Relaxed point defects in Te5Ba6Sb2Mg2 (R-3m)

Each is one defect in a periodic cell, named by the atoms that it adds and removes. Nearby atoms may have rearranged, and its site needn't be the most stable one. Unless it was free, the lattice is the bulk crystal's, which may come from another functional.

One Te vacancy (Ba42Mg14Sb14Te34, net moment 1 μB), relaxed in r2SCAN+rVV10:
104
Lattice="9.7733 8.464 0 -21.99 -4.232 0 0 5.6426 28.5866" pbc="T T T"
Te -14.66 0 0.013
Te -9.773 0.001 0.014
Te -4.887 0 0.012
Te -12.216 4.232 0.012
Te -7.331 4.233 0.013
Te -2.443 4.233 0.012
Te 2.444 4.233 0.013
Ba -2.443 1.41 2.049
Ba -19.546 -2.818 2.054
Ba -12.219 1.41 2.05
Ba -7.329 1.413 2.05
Ba -4.891 5.641 2.053
Ba 0.002 5.64 2.05
Ba 4.89 5.64 2.054
Te -17.103 -1.41 4.124
Te -12.213 -1.41 4.127
Te -14.658 2.836 4.144
Te -9.775 2.819 4.126
Te -4.875 2.814 4.143
Te -0.012 2.817 4.143
Te 2.442 7.057 4.127
Ba -12.169 4.206 6.119
Ba -2.444 4.285 6.119
Ba 4.841 8.437 6.119
Ba -14.664 -0.003 6.166
Ba -9.773 0 6.178
Ba -7.331 4.236 6.167
Ba 2.449 4.231 6.167
Te -17.083 1.441 8.228
Te -12.234 1.443 8.226
Te -7.292 1.409 8.226
Te -9.809 5.645 8.227
Te -4.87 5.611 8.227
Te -0.019 5.611 8.225
Ba -14.659 2.771 10.327
Ba -9.77 2.819 10.271
Ba -4.931 2.848 10.326
Ba 0.045 2.848 10.326
Ba -7.33 7.054 10.263
Ba -2.441 7.058 10.271
Ba 2.438 7.054 10.271
Sb -19.547 -0.004 12.418
Sb -14.661 0.001 12.418
Sb -12.219 4.233 12.407
Sb -7.326 4.231 12.418
Sb -2.443 4.226 12.407
Sb 0.001 8.463 12.418
Sb 4.891 8.464 12.406
Mg -17.107 1.411 13.28
Mg -12.211 1.409 13.281
Mg -7.336 1.408 13.28
Mg -9.771 5.642 13.28
Mg -4.887 5.646 13.28
Mg -0.002 5.65 13.28
Mg 7.329 9.876 13.282
Mg -19.55 -0.004 15.311
Mg -12.219 4.232 15.307
Mg -7.325 4.229 15.311
Mg -2.442 4.228 15.307
Mg -4.886 8.467 15.311
Mg 0.001 8.463 15.307
Mg 4.89 8.465 15.307
Sb -17.107 1.412 16.15
Sb -12.218 1.414 16.152
Sb -9.774 5.64 16.15
Sb -4.885 5.645 16.15
Sb -0.003 5.642 16.152
Sb 2.445 9.874 16.152
Sb 7.329 9.875 16.153
Ba -14.661 2.821 18.321
Ba -9.773 2.82 18.321
Ba -4.886 2.821 18.321
Ba -12.217 7.052 18.321
Ba -7.33 7.053 18.319
Ba -2.443 7.054 18.32
Ba 2.442 7.053 18.321
Te -12.217 4.231 20.361
Te -7.33 4.233 20.36
Te -2.443 4.232 20.361
Te -9.773 8.464 20.36
Te -4.887 8.464 20.36
Te 0 8.464 20.361
Te 4.886 8.464 20.361
Ba -17.104 1.411 22.428
Ba -14.66 5.643 22.428
Ba -9.774 5.642 22.428
Ba -4.887 5.642 22.428
Ba 0 5.642 22.428
Ba -2.444 9.874 22.428
Ba 2.443 9.875 22.428
Te -14.66 2.822 24.48
Te -12.217 7.054 24.48
Te -7.33 7.054 24.48
Te -2.443 7.054 24.48
Te 2.443 7.054 24.48
Te 0 11.285 24.48
Te 4.886 11.286 24.48
Ba -17.104 4.232 26.535
Ba -12.217 4.232 26.535
Ba -7.33 4.232 26.535
Ba -9.774 8.463 26.535
Ba -4.887 8.464 26.536
Ba 0 8.463 26.536
Ba 7.33 12.696 26.535
